Relaxed crystal structures

ScCoC (P42/mmc), relaxed in r2SCAN:
{"group": "P4_2/mmc", "cell": {"a": 3.557, "c": 6.175}, "sites": [["Sc", "2e", 0, 0, 0.25], ["Co", "2b", 0.5, 0.5, 0], ["C", "2c", 0, 0.5, 0]]}

ScAgAu (I4mm), relaxed in PBEsol:
{"group": "I4mm", "cell": {"a": 3.508, "c": 8.725}, "sites": [["Sc", "2a", 0, 0, 0], ["Au", "2a", 0, 0, 0.3415], ["Ag", "2a", 0, 0, 0.6712]]}

ScGaH (Cmcm), relaxed in r2SCAN:
{"group": "Cmcm", "cell": {"a": 3.453, "b": 11.736, "c": 3.939}, "sites": [["Sc", "4c", 0, 0.1633, 0.25], ["Ga", "4c", 0, 0.4402, 0.25], ["H", "4c", 0, 0.7546, 0.25]]}

ScPdH (P4/nmm), relaxed in PBEsol:
{"group": "P4/nmm", "origin": 2, "cell": {"a": 3.396, "c": 6.469}, "sites": [["Sc", "2c", 0.25, 0.25, 0.1758], ["Pd", "2c", 0.25, 0.25, 0.6135], ["H", "2a", 0.75, 0.25, 0]]}

ScCuH (P4/nmm), relaxed in PBEsol:
{"group": "P4/nmm", "origin": 2, "cell": {"a": 3.24, "c": 6.687}, "sites": [["Sc", "2c", 0.25, 0.25, 0.1774], ["Cu", "2c", 0.25, 0.25, 0.5831], ["H", "2a", 0.75, 0.25, 0]]}

ScHgH (P4/nmm), relaxed in PBEsol:
{"group": "P4/nmm", "origin": 2, "cell": {"a": 3.417, "c": 7.496}, "sites": [["Sc", "2c", 0.25, 0.25, 0.1515], ["Hg", "2c", 0.25, 0.25, 0.6189], ["H", "2a", 0.75, 0.25, 0]]}

ScIrAl (Cmcm), relaxed in r2SCAN:
{"group": "Cmcm", "cell": {"a": 4.047, "b": 9.543, "c": 5.329}, "sites": [["Sc", "4c", 0, 0.2854, 0.25], ["Ir", "4c", 0, 0.5842, 0.25], ["Al", "4a", 0, 0, 0]]}

ScPtBe (Cmcm), relaxed in r2SCAN:
{"group": "Cmcm", "cell": {"a": 3.847, "b": 9.55, "c": 5.037}, "sites": [["Sc", "4c", 0, 0.2863, 0.25], ["Pt", "4c", 0, 0.5803, 0.25], ["Be", "4a", 0, 0, 0]]}

ScPtCd (Cmcm), relaxed in PBEsol:
{"group": "Cmcm", "cell": {"a": 4.488, "b": 8.778, "c": 5.601}, "sites": [["Sc", "4c", 0, 0.3055, 0.25], ["Pt", "4c", 0, 0.6239, 0.25], ["Cd", "4a", 0, 0, 0]]}

ScCuAu (Cmcm), relaxed in r2SCAN:
{"group": "Cmcm", "cell": {"a": 4.292, "b": 9.217, "c": 5.231}, "sites": [["Sc", "4c", 0, 0.2917, 0.25], ["Au", "4c", 0, 0.6002, 0.25], ["Cu", "4a", 0, 0, 0]]}

ScPtZn (I4mm), relaxed in r2SCAN:
{"group": "I4mm", "cell": {"a": 3.423, "c": 8.501}, "sites": [["Sc", "2a", 0, 0, 0], ["Pt", "2a", 0, 0, 0.3405], ["Zn", "2a", 0, 0, 0.6781]]}

ScPtCd (I4mm), relaxed in r2SCAN:
{"group": "I4mm", "cell": {"a": 3.502, "c": 9.065}, "sites": [["Sc", "2a", 0, 0, 0], ["Pt", "2a", 0, 0, 0.3608], ["Cd", "2a", 0, 0, 0.6861]]}
